Relaxed structures from a DFT study of an O vacancy near the interface of Al2O3 on GaN(0001)

They can include metastable forms and reference structures, such as a clean host or a free molecule. Learned potentials proposed many of the starting structures, and made any amorphous part.

A periodic cell (Al52Ga75H4N75O79), relaxed in r2SCAN:
285
Lattice="11.4785 0 0 -0.4415 11.47 0 -0.3313 -0.3754 23.6772" pbc="T T T"
N 5.631 3.264 0.02
N 0.808 10.118 0.032
N 8.777 2.481 0.123
N 2.584 4.03 0.12
N 10.996 4.822 0.051
N 7.892 5.529 0.06
N 6.563 0.2 0.245
N 0.369 1.714 0.201
N 4.764 6.295 0.214
N 6.977 8.584 0.151
N 3.915 9.396 0.189
N 1.706 7.098 0.264
N 10.05 7.875 0.323
N 9.171 10.917 0.309
Ga 5.188 1.512 0.688
Ga 2.186 2.223 0.714
Ga 10.517 3.064 0.736
Ga 7.396 3.769 0.683
Ga 2.558 10.658 0.74
Ga 4.355 4.495 0.787
Ga 1.241 5.267 0.775
Ga 9.624 6.017 0.771
Ga 6.585 6.775 0.777
Ga 3.498 7.605 0.833
Ga 0.357 8.387 0.832
Ga 5.683 9.855 0.823
Ga 10.988 11.37 0.798
Ga 8.323 0.769 0.863
Ga 8.69 9.112 0.903
N 5.208 1.465 2.685
N 2.139 2.227 2.689
N 10.53 3.005 2.713
N 7.424 3.756 2.694
N 4.337 4.517 2.749
N 1.252 5.292 2.738
N 9.643 6.041 2.746
N 6.555 6.819 2.746
N 2.559 10.651 2.714
N 10.975 11.402 2.748
N 8.308 0.72 2.795
N 3.457 7.595 2.774
N 0.375 8.362 2.775
N 8.737 9.121 2.827
N 5.666 9.883 2.768
Ga 3.455 0.961 3.349
Ga 5.67 3.239 3.342
Ga 6.53 0.209 3.376
Ga 0.374 1.728 3.351
Ga 8.759 2.515 3.368
Ga 2.57 4.007 3.357
Ga 10.968 4.779 3.376
Ga 7.872 5.529 3.353
Ga 4.788 6.305 3.364
Ga 1.69 7.07 3.389
Ga 10.078 7.827 3.381
Ga 6.972 8.598 3.413
Ga 3.888 9.389 3.377
Ga 0.816 10.141 3.404
Ga 9.201 10.912 3.402
N 6.537 0.199 5.335
N 3.446 0.956 5.318
N 0.368 1.715 5.32
N 8.763 2.489 5.338
N 5.666 3.242 5.313
N 2.56 4.008 5.326
N 10.963 4.776 5.341
N 7.872 5.543 5.317
N 4.779 6.317 5.325
N 1.681 7.068 5.347
N 10.08 7.834 5.343
N 3.887 9.384 5.337
N 6.982 8.615 5.362
N 0.805 10.131 5.357
N 9.203 10.903 5.357
Ga 7.431 3.764 5.945
Ga 4.336 4.524 5.921
Ga 6.552 6.82 5.949
Ga -0.071 -0.061 5.991
Ga 8.306 0.699 5.966
Ga 5.208 1.465 5.956
Ga 2.124 2.224 5.965
Ga 10.533 2.989 5.967
Ga 1.244 5.285 5.98
Ga 9.633 6.051 5.962
Ga 3.449 7.593 5.95
Ga 0.359 8.345 5.986
Ga 8.762 9.113 5.977
Ga 5.652 9.89 5.978
Ga 2.565 10.65 5.984
N 8.302 0.677 7.932
N 5.194 1.462 7.917
N 2.116 2.218 7.935
N 10.542 2.978 7.935
N 7.434 3.765 7.905
N 4.335 4.534 7.875
N 9.628 6.05 7.923
N 6.56 6.839 7.899
N 3.44 7.598 7.905
N 0.358 8.338 7.948
N 8.776 9.109 7.935
N 5.646 9.895 7.94
N 2.554 10.648 7.945
N -0.066 -0.077 7.956
N 1.237 5.283 7.959
Ga 8.76 2.468 8.508
Ga 5.655 3.252 8.487
Ga 2.589 4 8.524
Ga 7.862 5.559 8.549
Ga 4.788 6.33 8.48
Ga 6.998 8.629 8.539
Ga 6.524 0.211 8.579
Ga 3.436 0.953 8.583
Ga 0.366 1.689 8.607
Ga 10.925 4.777 8.568
Ga 1.691 7.081 8.566
Ga 10.077 7.818 8.597
Ga 3.876 9.374 8.566
Ga 0.804 10.107 8.611
Ga 9.207 10.887 8.591
N 8.766 2.463 10.441
N 5.655 3.262 10.429
N 4.801 6.351 10.403
N 2.622 3.995 10.492
N 7.832 5.562 10.519
N 1.7 7.057 10.55
N 7.008 8.667 10.481
N 3.859 9.375 10.522
N 6.485 0.248 10.564
N 3.403 0.959 10.562
N 0.359 1.655 10.608
N 10.898 4.774 10.552
N 10.078 7.793 10.56
N 0.816 10.056 10.582
N 9.222 10.887 10.55
Ga 7.436 3.741 10.979
Ga 4.401 4.589 11.028
Ga 1.248 5.244 10.986
Ga 5.143 1.547 11.14
Ga 10.497 2.954 11.096
Ga 6.52 6.878 11.109
Ga 3.486 7.571 11.12
Ga 5.646 9.896 11.102
Ga 8.305 0.694 11.16
Ga 2.104 2.254 11.182
Ga 0.354 8.277 11.238
Ga 8.773 9.116 11.17
Ga 2.55 10.632 11.213
Ga -0.062 -0.17 11.296
Ga 9.556 6.053 11.274
H 8.379 0.711 12.693
O 7.398 3.352 12.807
O 4.877 4.819 12.845
O 1.245 5.056 12.822
O 3.789 7.332 12.927
O 6.556 7.379 12.893
O 5.352 9.827 12.925
O 4.727 2.125 12.968
O 10.449 2.982 13.017
O 9.006 8.953 13.026
O 1.857 2.484 13.087
O 9.064 6.168 13.109
O -0.239 10.782 13.098
O 2.606 10.913 13.103
O 0.243 7.944 13.154
Al 5.775 3.456 13.624
Al 8.804 2.816 13.793
Al 0.518 3.645 13.783
Al 8.099 7.578 13.763
Al 5.173 8.165 13.841
Al 0.832 6.433 13.872
Al 4.189 10.701 13.949
Al 3.908 5.836 14.012
Al 3.303 2.316 14.099
Al 10.589 9.243 14.078
Al 1.569 -0.157 14.305
O -0.364 5.338 14.623
O 8.605 1.282 14.715
O 2.322 6.252 14.836
O 5.484 0.41 14.93
O 3.936 3.847 14.9
Al 9.316 5.638 14.876
O 4.188 9.276 14.978
O 6.553 2.947 15.147
O 9.008 3.88 15.123
O 5.016 6.707 15.072
O 7.074 8.417 15.13
O 0.39 0.926 15.173
O 3.033 0.92 15.18
O 7.488 5.805 15.247
O 9.734 7.721 15.223
O 0.796 9.818 15.248
O 9.518 10.33 15.215
Al 10.138 0.594 15.394
Al 6.965 1.152 15.521
O 0.882 3.444 15.528
Al 8.021 9.704 15.764
Al 7.427 4.185 16.169
Al 6.415 6.974 16.222
Al -0.136 4.763 16.397
Al 4.444 0.871 16.475
O 7.236 11.013 16.529
Al 2.253 6.543 16.573
Al 0.52 2.039 16.691
Al 4.192 4.033 16.663
O 9.733 5.645 16.74
Al 4.011 9.134 16.688
O 10.23 1.502 16.87
O 0.541 6.402 16.851
Al 10.388 7.291 16.936
O 2.456 8.262 16.899
Al 1.054 9.409 16.922
O 6.132 1.392 17.125
O 5.815 4.556 17.204
O 3.811 2.417 17.277
O 5.256 8.071 17.292
O 3.102 5.257 17.413
O -0.582 8.94 17.402
O 3.902 10.772 17.396
O 7.411 6.79 17.64
O -0.184 3.556 17.698
O 8.335 3.865 17.719
Al 7.154 0.363 18.04
O 1.397 1.404 18.113
Al 9.541 2.614 18.085
Al 8.578 5.716 18.361
O 1.597 9.99 18.546
O 8.464 1.216 18.743
O 9.882 7.086 18.79
Al 3.463 2.396 19.032
Al 5.124 7.66 18.998
Al 5.91 4.672 19.053
Al 10.28 9.317 19.051
O 8.624 9.995 19.157
O 5.876 10.813 19.207
Al 1.488 0.073 19.269
Al 4.053 10.66 19.336
O -0.681 11.03 19.334
O 2.204 3.663 19.37
Al 2.916 5.351 19.396
O 4.648 6.001 19.368
O 1.693 6.691 19.407
O 3.755 8.811 19.379
Al 0.368 3.392 19.482
O 3.411 0.67 19.585
O 10.507 2.211 19.585
Al 1.945 8.482 19.634
Al 9.837 0.561 19.669
O 4.929 3.293 19.655
O 10.954 4.886 19.843
O 7.478 5.168 19.755
Al -0.158 6.625 19.866
Al 7.09 9.725 19.87
O 6.446 8.151 19.985
O 0.1 8.526 20.041
O 1.581 -0.215 21.152
O 3.037 5.164 21.321
O 3.964 10.631 21.299
O 9.297 0.618 21.397
O 6.753 2.067 21.393
O 0.62 3.396 21.43
O 2.03 8.689 21.452
O 3.504 2.317 21.558
Al 5.308 2.983 21.59
O 8.972 3.87 21.604
O 5.798 4.788 21.643
Al 7.612 5.136 21.625
O 10.837 6.444 21.629
O 7.265 9.789 21.631
Al 3.196 0.493 21.683
Al 10.681 4.537 21.722
O 8.036 6.948 21.713
O 10.026 9.303 21.74
O 4.815 7.647 21.774
Al 0.464 9.625 21.75
Al 8.379 2.163 21.906
Al 2.292 3.629 21.913
Al 6.629 8.088 21.881
Al 4.477 5.907 22.03
Al 3.66 9.015 22.006
Al 9.63 7.569 22.178
Al 8.772 10.503 22.174
H 6.274 -0.188 22.901
H 0.045 1.346 22.855
H 1.357 6.756 22.921
N 3.12 0.542 23.657

A periodic cell (Al104Ga150H8N150O157, charge +2), relaxed in HSE06:
569
Lattice="11.037 11.47 0 -11.92 11.47 0 -0.3313 -0.3754 23.6772" pbc="T T T"
N 0.788 10.099 0.034
N 2.108 15.483 0.045
N -4.06 16.958 0.028
N 0.34 21.555 0.04
N 2.516 4.012 0.085
N -0.534 4.804 0.142
N -3.627 5.5 0.081
N 6.959 8.547 0.142
N -3.182 13.92 0.102
N -0.957 16.245 0.115
N 0.33 1.69 0.202
N 4.74 6.271 0.164
N -4.531 8.567 0.165
N -7.584 9.364 0.189
N 3.902 9.382 0.165
N -5.389 11.645 0.244
N -0.101 13.162 0.196
N 8.298 13.921 0.158
N 5.179 14.7 0.19
N 4.292 17.733 0.195
N 1.676 7.074 0.256
N -1.446 7.848 0.317
N -2.325 10.904 0.3
N 9.146 10.879 0.286
N 6.096 11.64 0.257
N 1.238 18.534 0.256
N -1.88 19.293 0.282
Ga 4.304 4.472 0.748
Ga -8.944 10.629 0.747
Ga 2.54 10.639 0.728
Ga -6.771 12.956 0.679
Ga -9.767 13.668 0.706
Ga 1.717 13.678 0.702
Ga -4.575 15.205 0.669
Ga -0.998 3.019 0.785
Ga 1.217 5.252 0.807
Ga -1.908 6.016 0.825
Ga -4.927 6.758 0.795
Ga 3.475 7.585 0.809
Ga 0.337 8.366 0.84
Ga -5.827 9.836 0.842
Ga 5.669 9.818 0.823
Ga -0.512 11.344 0.813
Ga 4.716 12.914 0.76
Ga -1.451 14.475 0.771
Ga 6.972 15.223 0.784
Ga 3.855 15.961 0.823
Ga 0.788 16.713 0.792
Ga -2.346 17.467 0.793
Ga -5.367 18.214 0.762
Ga 3.03 19.052 0.835
Ga -0.11 19.826 0.836
Ga -0.964 22.809 0.801
Ga -2.808 9.096 0.903
Ga 8.68 9.074 0.883
Ga -3.633 12.205 0.864
Ga 7.863 12.193 0.877
N 2.111 2.204 2.678
N -0.975 2.979 2.738
N 4.304 4.493 2.711
N 1.225 5.27 2.75
N 6.529 6.785 2.723
N 3.434 7.572 2.747
N -8.944 10.623 2.712
N 2.537 10.632 2.696
N -0.529 11.379 2.749
N 10.949 11.375 2.744
N -6.741 12.914 2.671
N 4.739 12.904 2.716
N 1.671 13.681 2.671
N -1.425 14.443 2.719
N -4.529 15.197 2.67
N 6.966 15.207 2.746
N 0.786 16.732 2.735
N -2.311 17.483 2.743
N -1.87 6.026 2.774
N -4.954 6.794 2.753
N 0.349 8.339 2.773
N -2.766 9.1 2.821
N 8.719 9.088 2.805
N -5.841 9.86 2.776
N 5.647 9.853 2.76
N -3.641 12.165 2.787
N 7.846 12.161 2.8
N 3.858 15.968 2.76
N 2.99 19.038 2.769
N -0.094 19.801 2.769
Ga 4.759 6.277 3.348
Ga -8.493 12.407 3.348
Ga -6.286 14.687 3.332
Ga 0.353 1.698 3.362
Ga 2.546 3.98 3.358
Ga -0.538 4.758 3.397
Ga -3.636 5.518 3.395
Ga 1.671 7.051 3.391
Ga -1.425 7.814 3.4
Ga -4.531 8.578 3.423
Ga 6.953 8.564 3.402
Ga -7.618 9.363 3.387
Ga 3.866 9.363 3.366
Ga 0.794 10.117 3.403
Ga -2.307 10.89 3.409
Ga 9.179 10.878 3.405
Ga 6.071 11.643 3.389
Ga -5.421 11.659 3.382
Ga 2.978 12.406 3.359
Ga -0.093 13.172 3.36
Ga 8.297 13.949 3.402
Ga -3.201 13.956 3.375
Ga 5.199 14.688 3.362
Ga 2.096 15.45 3.381
Ga -0.982 16.221 3.379
Ga -4.084 16.967 3.353
Ga 4.317 17.757 3.386
Ga 1.225 18.516 3.396
Ga -1.867 19.27 3.387
Ga 0.35 21.583 3.405
N 0.347 1.69 5.321
N 2.538 3.982 5.319
N -3.633 5.526 5.34
N 4.756 6.29 5.303
N 1.661 7.046 5.339
N -1.423 7.814 5.35
N 6.963 8.587 5.345
N -7.616 9.357 5.34
N 3.865 9.361 5.317
N 0.78 10.108 5.346
N -5.409 11.648 5.335
N 6.076 11.649 5.33
N -8.498 12.401 5.311
N 2.976 12.408 5.312
N -0.1 13.163 5.317
N -3.188 13.936 5.332
N -6.281 14.69 5.297
N 5.199 14.696 5.316
N 2.092 15.454 5.333
N -0.982 16.218 5.333
N -4.075 16.983 5.307
N 4.314 17.765 5.334
N 1.217 18.511 5.344
N -1.861 19.275 5.338
N -0.539 4.754 5.351
N -4.52 8.592 5.365
N -2.303 10.882 5.356
N 9.183 10.878 5.352
N 8.299 13.937 5.353
N 0.342 21.574 5.351
Ga 4.314 4.501 5.917
Ga 6.528 6.794 5.94
Ga 3.431 7.569 5.939
Ga -4.519 15.207 5.95
Ga 3.87 15.972 5.936
Ga -0.09 -0.087 5.992
Ga 2.103 2.199 5.969
Ga -0.965 2.965 5.98
Ga -4.073 3.742 5.962
Ga 1.226 5.263 5.98
Ga -1.868 6.032 5.979
Ga -4.952 6.802 5.971
Ga 0.339 8.322 5.985
Ga -2.741 9.093 5.987
Ga 8.743 9.088 5.972
Ga -5.851 9.867 5.983
Ga 5.633 9.868 5.961
Ga -8.938 10.627 5.987
Ga 2.541 10.628 5.969
Ga -0.539 11.385 5.989
Ga -3.64 12.148 5.975
Ga 7.846 12.145 5.972
Ga -6.739 12.916 5.957
Ga 4.743 12.915 5.95
Ga 1.654 13.671 5.975
Ga -1.419 14.434 5.971
Ga 0.773 16.732 5.987
Ga -2.314 17.492 5.958
Ga 2.982 19.039 5.963
Ga -0.103 19.79 5.987
N 2.098 2.196 7.933
N -0.954 2.956 7.939
N -4.069 3.746 7.912
N 4.315 4.512 7.865
N -1.873 6.031 7.932
N -4.942 6.818 7.913
N 6.54 6.816 7.886
N -8.062 7.573 7.913
N 3.427 7.577 7.888
N 0.339 8.313 7.94
N -2.728 9.088 7.939
N -5.854 9.872 7.939
N 5.632 9.887 7.911
N -8.948 10.623 7.945
N 2.532 10.63 7.915
N -0.534 11.369 7.947
N -3.64 12.13 7.937
N 7.846 12.136 7.926
N -6.75 12.916 7.914
N 4.732 12.92 7.896
N 1.646 13.67 7.934
N -1.414 14.422 7.933
N -4.512 15.207 7.905
N 3.87 15.983 7.88
N -2.316 17.49 7.91
N -0.1 19.783 7.943
N -3.156 20.561 7.923
N 1.222 5.261 7.952
N -11.997 11.372 7.95
N 0.765 16.731 7.957
Ga -2.739 2.455 8.518
Ga 2.573 3.976 8.521
Ga -6.714 6.306 8.493
Ga 4.768 6.305 8.472
Ga -4.503 8.609 8.549
Ga 6.978 8.617 8.506
Ga 3.863 9.364 8.524
Ga -3.19 13.917 8.534
Ga -6.291 14.705 8.497
Ga 5.19 14.7 8.499
Ga 2.122 15.454 8.526
Ga -4.079 17.001 8.542
Ga 0.349 1.666 8.614
Ga -0.57 4.755 8.565
Ga -3.64 5.536 8.565
Ga 1.679 7.06 8.553
Ga -1.422 7.801 8.598
Ga -7.624 9.352 8.567
Ga -10.697 10.081 8.618
Ga 0.788 10.087 8.589
Ga -2.297 10.865 8.595
Ga 9.192 10.878 8.577
Ga -5.421 11.661 8.574
Ga 6.063 11.677 8.566
Ga -8.507 12.398 8.585
Ga 2.981 12.402 8.562
Ga -0.109 13.136 8.603
Ga -1.023 16.217 8.57
Ga 1.225 18.525 8.574
Ga -1.859 19.256 8.579
N -2.728 2.462 10.447
N -6.698 6.327 10.415
N 4.786 6.327 10.397
N 6.991 8.671 10.439
N -6.296 14.723 10.439
N 5.19 14.714 10.431
N 2.609 3.969 10.485
N -0.59 4.757 10.54
N -3.667 5.542 10.534
N 1.705 7.038 10.537
N -4.493 8.647 10.493
N -7.637 9.351 10.522
N 3.857 9.38 10.465
N 0.808 10.032 10.549
N 9.217 10.89 10.529
N -5.462 11.7 10.545
N 6.029 11.737 10.534
N 2.954 12.403 10.519
N -3.19 13.914 10.478
N 2.154 15.454 10.485
N -4.107 17.004 10.506
N -1.856 19.221 10.534
N 0.348 1.634 10.613
N -1.415 7.778 10.561
N -10.684 10.018 10.589
N -2.282 10.858 10.555
N -8.535 12.398 10.562
N -0.12 13.098 10.594
N -1.052 16.208 10.55
N 1.241 18.495 10.558
Ga -4.075 3.717 11.014
Ga 1.239 5.223 10.966
Ga 5.634 9.921 11.047
Ga -4.525 15.196 11.018
Ga 3.937 16.028 11.036
Ga 0.773 16.685 10.993
Ga -0.995 2.938 11.097
Ga 4.372 4.575 11.051
Ga -4.979 6.859 11.111
Ga 6.517 6.875 11.055
Ga -8.01 7.55 11.113
Ga 3.494 7.593 11.066
Ga 8.774 9.111 11.086
Ga -5.855 9.887 11.095
Ga -6.794 12.998 11.132
Ga 1.657 13.685 11.126
Ga -1.452 14.395 11.125
Ga 2.095 2.228 11.184
Ga 0.353 8.255 11.211
Ga -2.725 9.089 11.183
Ga -8.95 10.602 11.215
Ga 2.543 10.618 11.168
Ga -3.649 12.132 11.17
Ga 7.844 12.16 11.152
Ga 4.667 13.011 11.181
Ga -0.113 19.702 11.25
Ga -1.929 6.03 11.255
Ga -11.992 11.276 11.304
Ga -0.516 11.264 11.262
Ga -2.389 17.491 11.265
H -3.64 12.082 12.71
H 7.921 12.174 12.692
O 1.232 5.012 12.796
O 6.611 7.378 12.821
O 6.912 14.782 12.829
O 4.426 16.259 12.848
O 0.67 16.499 12.831
O -7.666 7.351 12.93
O -4.944 7.373 12.91
O 3.88 7.514 12.87
O -6.128 9.855 12.928
O 5.34 9.957 12.864
O -4.604 14.863 12.854
O -7.147 16.297 12.904
O -2.824 20.441 12.916
O -1.029 2.974 13.012
O -7.195 13.541 12.952
O 4.199 13.539 12.987
O 1.385 13.901 12.959
O 1.878 2.439 13.096
O -2.391 6.141 13.103
O 0.265 7.893 13.12
O -2.508 8.903 13.054
O -0.25 10.686 13.055
O -8.88 10.846 13.109
O 2.583 10.869 13.053
O -1.516 14.466 13.076
O -2.876 17.6 13.13
O -0.663 22.212 13.111
O -0.214 19.331 13.165
Al 5.241 14.828 13.683
Al -6.259 14.911 13.727
Al 0.115 15.034 13.749
Al -3.753 19.149 13.657
Al -2.685 2.811 13.801
Al 0.541 3.592 13.762
Al 0.871 6.392 13.836
Al -3.401 7.498 13.764
Al -6.315 8.205 13.821
Al 5.323 8.351 13.787
Al 4.001 6.094 13.914
Al 4.171 10.815 13.922
Al -3.187 14.402 13.859
Al 0.382 17.846 13.933
Al -7.292 10.744 13.962
Al 3.545 17.335 13.984
Al -0.877 9.163 14.052
Al -8.608 13.659 14.108
Al -1.333 20.691 14.065
Al 1.146 11.205 14.214
Al -10.353 11.174 14.349
Al 2.58 13.876 14.29
O -0.298 5.31 14.631
O -3.298 12.806 14.706
O 8.24 12.753 14.729
O 2.408 6.242 14.764
O 6.972 8.617 14.84
O -0.736 16.721 14.84
O 1.942 17.645 14.793
Al -2.072 5.659 14.86
O -6.411 11.926 14.936
O 5.124 11.9 14.926
O 3.651 15.262 14.918
Al -2.585 17.208 14.915
O 5.093 6.854 15.037
O -7.208 9.321 15.001
O 4.244 9.375 14.965
O -0.008 12.343 15.049
O -7.808 15.044 14.967
O -2.416 3.912 15.107
O -6.434 6.736 15.107
O -2.296 19.089 15.104
O 0.421 0.8 15.237
O -1.614 7.673 15.193
O -4.321 8.391 15.184
O 0.839 9.756 15.209
O 9.458 10.232 15.218
O -1.932 10.342 15.171
O -8.856 12.238 15.181
O 2.654 12.289 15.171
O 6.212 14.4 15.158
O -5.281 14.468 15.199
O -2.964 15.491 15.174
O 0.276 21.107 15.247
O -3.9 5.872 15.263
Al -1.734 12.079 15.258
O 1.019 14.636 15.265
Al 9.705 11.953 15.421
O 0.897 3.362 15.507
Al 6.605 12.606 15.542
Al -4.939 12.678 15.523
Al -3.484 9.809 15.589
O -4.405 17.403 15.662
Al 7.972 9.627 15.931
Al -3.952 4.187 16.138
Al 6.503 7.321 16.114
Al -5.008 6.992 16.224
Al -4.476 15.699 16.291
Al -0.077 4.707 16.373
Al 4.093 12.291 16.41
Al 2.342 6.491 16.514
O -4.256 11.031 16.464
O 7.269 11.086 16.543
Al -7.451 12.318 16.487
Al 0.192 13.539 16.475
Al 1.944 18.006 16.511
Al -0.594 16.607 16.636
Al 0.545 1.956 16.698
Al 4.073 9.116 16.65
Al -7.398 9.161 16.702
O -1.575 13.059 16.703
Al -7.625 15.418 16.702
Al 3.832 15.479 16.662
O -1.66 5.65 16.768
O 0.634 6.352 16.82
O -1.208 1.384 16.916
Al -0.973 7.292 16.873
O -8.888 8.238 16.866
O 2.541 8.214 16.864
Al 1.139 9.365 16.871
O 0.259 18.086 16.889
Al 0.498 20.538 16.9
O -2.207 17.293 16.96
Al -2.321 19.083 17.029
O 7.947 8.265 17.074
O -5.758 12.875 17.14
O 5.687 12.869 17.141
O 5.433 15.96 17.172
O 5.314 8.031 17.341
O -6.122 8.114 17.345
O -8.105 13.826 17.29
O 3.407 13.866 17.253
O 3.169 5.204 17.383
O -0.488 8.936 17.355
O 3.916 10.747 17.398
O -6.034 15.963 17.353
O 2.732 16.702 17.415
O -1.2 20.397 17.447
O -7.505 10.774 17.452
O -0.289 15.096 17.475
O -0.167 3.476 17.651
O -3.064 3.835 17.702
O -4.141 6.482 17.745
O -3.421 15.281 17.765
Al -4.782 11.77 18
O 0.98 12.755 17.973
Al -2.392 13.907 17.976
Al -1.928 2.526 18.066
Al 6.706 11.844 18.055
O -10.404 12.85 18.13
Al -2.528 5.528 18.469
O -9.959 9.851 18.477
O 1.631 9.923 18.534
O -3.396 12.577 18.645
Al 2.4 13.584 18.604
Al -5.13 5.337 18.667
O -1.603 7.263 18.726
Al -2.887 16.836 18.692
O 8 12.7 18.784
Al -6.407 7.746 19.049
Al -1.211 9.221 18.984
Al -8.706 13.779 18.951
O -2.253 18.679 18.997
Al 5.058 7.67 19.063
Al -1.682 20.805 19.13
O -2.833 9.991 19.193
O -5.572 10.8 19.234
O 5.85 10.802 19.203
Al -10.419 11.439 19.226
Al -6.068 16.096 19.186
O -6.727 6.008 19.294
Al 4.019 10.655 19.305
O -0.68 10.975 19.269
Al 1.019 11.411 19.273
O 1.76 15.08 19.318
Al 2.514 16.822 19.323
O -1.108 22.507 19.345
O 2.069 3.682 19.351
Al 2.902 5.3 19.375
O 4.618 6.005 19.391
O 1.648 6.641 19.419
O -7.755 8.832 19.419
O 3.729 8.802 19.401
O 8.637 10.141 19.356
Al -7.401 10.673 19.375
O -1.336 13.66 19.416
Al -0.151 14.994 19.362
O -1.226 16.44 19.413
O 1.23 18.11 19.438
Al 0.209 3.522 19.456
O -0.876 5.002 19.478
O -0.976 2.205 19.595
Al -2.065 11.962 19.643
O -8.544 12.073 19.616
O 2.854 12.138 19.557
Al 1.475 19.925 19.648
Al 1.924 8.435 19.65
Al 9.373 11.998 19.693
O -7.169 14.753 19.671
O -4.413 16.657 19.69
O -3.834 5.153 19.821
Al -0.21 6.642 19.823
Al -0.664 18.149 19.804
O 6.477 8.11 19.932
Al -4.365 9.709 19.892
Al 7.062 9.716 19.867
O -5.021 8.138 19.988
O 0.093 8.514 20.061
O -0.354 19.965 20.07
O -10.349 11.178 21.146
O 1.107 11.242 21.149
O 2.65 16.617 21.208
O 0.51 3.682 21.337
O 3.026 5.146 21.296
O -7.51 10.613 21.327
O 3.923 10.648 21.254
O -5.196 13.595 21.322
O 0.138 15.127 21.26
O -2.622 12.088 21.357
O 8.834 12.086 21.435
O 6.251 13.526 21.433
O -9.46 8.642 21.466
O 2.017 8.676 21.455
O 3.167 13.841 21.545
Al -6.709 14.421 21.545
O -6.136 16.252 21.524
O -1.153 17.776 21.54
O -0.728 6.358 21.565
O -4.216 9.775 21.646
O 7.203 9.764 21.636
O -8.544 13.759 21.563
O -2.943 15.32 21.565
O 5.313 16.139 21.636
Al -4.333 16.59 21.641
O -2.536 3.824 21.669
Al -3.898 5.087 21.651
O 4.806 7.651 21.728
Al -8.77 11.928 21.682
Al 2.747 11.983 21.66
O -3.916 18.382 21.712
O -1.916 20.723 21.733
O -3.487 6.92 21.755
O -6.669 7.613 21.75
O -1.464 9.27 21.755
Al 0.448 9.598 21.765
Al 1.862 15.131 21.824
Al 0.017 21.062 21.775
Al 2.214 3.655 21.872
Al -0.917 4.547 21.929
Al -4.862 8.078 21.911
Al 6.617 8.065 21.879
Al -3.591 13.611 21.899
Al 7.897 13.59 21.943
Al -1.301 15.985 21.918
Al 4.46 5.902 21.982
Al -7.834 8.991 22.012
Al 3.649 9.025 21.985
Al 4.898 14.391 22.003
Al 4.047 17.338 22.017
Al 8.737 10.464 22.145
Al -2.308 18.985 22.135
Al -1.884 7.539 22.177
Al -2.705 10.491 22.168
H -0.029 1.298 22.86
H 1.332 6.72 22.915
H -5.686 11.235 22.902
H 5.802 11.258 22.916
H -0.45 12.756 22.855
H 0.907 18.2 22.915
N 2.663 12.01 23.635
N -6.669 14.335 23.648
N -8.836 11.981 23.657
